Relaxed structures: P4/nmm CaHCl(001) on P-3m1 Sm2O2S(01-11)

4 cells of CaHCl(001) on 2 of Sm2O2S(01-11), with [100] along [2-1-10]; the film is strained by +2.2% and −1.3% in the plane and −0.5% along its normal. The learned potential PET-MAD placed the film on the substrate, for up to three pairs of terminations. DFT then relaxed up to 6 Å on each side of the interface, with the rest of the substrate held and the rest of the film rigid, and the same atoms of each slab alone.

The interface (24 Ca, 24 Cl, 24 H, 24 O, 12 S and 24 Sm atoms), relaxed in r2SCAN+rVV10:
132
Lattice="3.8919 0 0 0 15.0358 0 0 0 50.4" pbc="T T F"
O 0 3.267 7.152
O 1.946 10.785 7.152
Sm 1.944 2.297 7.693
S 1.947 7.441 7.693
Sm 3.89 9.815 7.693
S 0.002 14.959 7.693
Sm 3.891 5.283 8.083
Sm 1.945 12.801 8.083
O 1.946 4.319 8.759
O 0 11.837 8.759
O 1.948 1.729 9.85
O 0.002 9.246 9.85
Sm 0 0.71 10.499
Sm 1.946 8.228 10.499
S 3.89 6.01 10.731
S 1.944 13.528 10.731
Sm 1.947 3.784 10.899
Sm 0.002 11.302 10.899
O 0.002 2.792 11.554
O 1.948 10.31 11.554
O 0 0.251 12.704
O 1.946 7.769 12.704
Sm 0 6.726 13.438
Sm 1.946 14.244 13.438
S 1.946 4.533 13.595
S 0 12.051 13.595
Sm 0 2.341 13.752
Sm 1.946 9.858 13.752
O 1.946 1.298 14.486
O 0 8.816 14.486
O 0 6.258 15.717
O 1.946 13.775 15.717
Sm 1.946 5.215 16.451
Sm 0 12.733 16.451
S 0 3.022 16.608
S 1.946 10.54 16.608
Sm 1.946 0.83 16.765
Sm 0 8.347 16.765
O 1.946 7.305 17.499
O 0 14.823 17.499
O 1.904 4.742 18.716
O 0.042 12.26 18.716
Sm 3.847 3.697 19.429
Sm 1.991 11.215 19.429
S 1.933 1.514 19.627
S 0.013 9.032 19.627
Sm 1.899 6.829 19.791
Sm 0.047 14.346 19.791
O 3.834 5.769 20.495
O 2.004 13.287 20.495
O 3.766 3.205 21.694
O 2.072 10.723 21.694
Sm 1.854 2.198 22.445
Sm 0.092 9.716 22.445
S 1.817 7.494 22.638
S 0.13 15.012 22.638
Sm 3.708 5.268 22.748
Sm 2.131 12.786 22.747
O 1.683 4.224 23.553
O 0.263 11.742 23.554
Cl 3.022 2.081 25.197
Cl 2.817 9.598 25.197
Cl 3.217 6.053 25.443
Cl 2.622 13.571 25.443
Ca 1.231 4.085 26.122
Ca 0.716 11.603 26.122
Ca 0.879 0.331 26.481
Ca 1.068 7.849 26.481
H 1.019 2.253 27.597
H 3.018 4.055 27.579
H 0.928 9.771 27.597
H 2.821 11.573 27.579
H 2.861 0.355 27.7
H 1.126 5.929 27.653
H 2.978 7.873 27.7
H 0.821 13.447 27.653
Ca 2.999 5.932 28.931
Ca 2.84 13.45 28.931
Ca 2.936 2.243 28.955
Ca 2.903 9.761 28.955
Cl 0.974 0.33 29.992
Cl 0.974 4.089 29.992
Cl 0.974 7.848 29.992
Cl 0.974 11.607 29.992
Cl 2.919 2.21 32.02
Cl 2.919 5.969 32.02
Cl 2.919 9.728 32.02
Cl 2.919 13.487 32.02
Ca 0.973 0.33 33.073
Ca 0.973 4.089 33.073
Ca 0.973 7.848 33.073
Ca 0.973 11.607 33.073
H 2.919 0.33 34.394
H 0.974 2.21 34.388
H 2.919 4.089 34.394
H 0.974 5.969 34.388
H 2.919 7.848 34.394
H 0.974 9.728 34.388
H 2.919 11.607 34.394
H 0.974 13.487 34.388
Ca 2.92 2.209 35.709
Ca 2.92 5.968 35.709
Ca 2.92 9.727 35.709
Ca 2.92 13.486 35.709
Cl 0.974 0.33 36.763
Cl 0.974 4.089 36.763
Cl 0.974 7.848 36.763
Cl 0.974 11.607 36.763
Cl 2.919 2.21 38.791
Cl 2.919 5.969 38.791
Cl 2.919 9.728 38.791
Cl 2.919 13.487 38.791
Ca 0.97 0.333 39.84
Ca 0.97 4.092 39.84
Ca 0.97 7.851 39.84
Ca 0.97 11.61 39.84
H 2.919 0.332 41.149
H 0.971 2.213 41.144
H 2.919 4.091 41.149
H 0.971 5.972 41.144
H 2.919 7.85 41.149
H 0.971 9.731 41.144
H 2.919 11.609 41.149
H 0.971 13.49 41.144
Ca 2.922 2.212 42.452
Ca 2.922 5.971 42.452
Ca 2.922 9.73 42.452
Ca 2.922 13.489 42.452
Cl 0.976 0.336 43.592
Cl 0.976 4.095 43.592
Cl 0.976 7.854 43.592
Cl 0.976 11.613 43.592

The strained slab of P4/nmm CaHCl(001) alone (24 Ca, 24 Cl and 24 H atoms), relaxed in r2SCAN+rVV10:
72
Lattice="3.8919 0 0 0 15.0358 0 0 0 32" pbc="T T F"
Cl 2.913 2.212 6.799
Cl 2.917 5.969 6.797
Cl 2.921 9.73 6.798
Cl 2.914 13.489 6.797
Ca 0.977 0.327 7.939
Ca 0.971 4.087 7.942
Ca 0.977 7.847 7.941
Ca 0.973 11.604 7.942
H 2.917 0.33 9.248
H 0.972 2.207 9.242
H 2.918 4.085 9.249
H 0.973 5.963 9.242
H 2.917 7.846 9.248
H 0.973 9.724 9.245
H 2.917 11.605 9.247
H 0.973 13.484 9.244
Ca 2.919 2.206 10.553
Ca 2.92 5.966 10.551
Ca 2.916 9.725 10.553
Ca 2.922 13.484 10.551
Cl 0.973 0.324 11.603
Cl 0.973 4.083 11.603
Cl 0.973 7.842 11.603
Cl 0.973 11.601 11.603
Cl 2.919 2.203 13.631
Cl 2.919 5.962 13.631
Cl 2.919 9.721 13.631
Cl 2.919 13.48 13.631
Ca 0.973 0.324 14.684
Ca 0.973 4.083 14.684
Ca 0.973 7.842 14.684
Ca 0.973 11.601 14.684
H 2.919 0.324 16.005
H 0.973 2.203 15.999
H 2.919 4.083 16.005
H 0.973 5.962 15.999
H 2.919 7.842 16.005
H 0.973 9.721 15.999
H 2.919 11.601 16.005
H 0.973 13.48 15.999
Ca 2.919 2.203 17.32
Ca 2.919 5.962 17.32
Ca 2.919 9.721 17.32
Ca 2.919 13.48 17.32
Cl 0.973 0.324 18.373
Cl 0.973 4.083 18.373
Cl 0.973 7.842 18.373
Cl 0.973 11.601 18.373
Cl 2.919 2.203 20.401
Cl 2.919 5.962 20.401
Cl 2.919 9.721 20.401
Cl 2.919 13.48 20.401
Ca 0.97 0.327 21.451
Ca 0.97 4.085 21.451
Ca 0.97 7.844 21.451
Ca 0.97 11.603 21.451
H 2.918 0.325 22.759
H 0.971 2.207 22.754
H 2.918 4.084 22.759
H 0.971 5.966 22.754
H 2.918 7.843 22.759
H 0.971 9.725 22.754
H 2.918 11.602 22.759
H 0.971 13.484 22.754
Ca 2.922 2.206 24.062
Ca 2.922 5.965 24.062
Ca 2.922 9.724 24.062
Ca 2.922 13.483 24.062
Cl 0.976 0.329 25.203
Cl 0.976 4.088 25.203
Cl 0.976 7.847 25.203
Cl 0.976 11.606 25.203
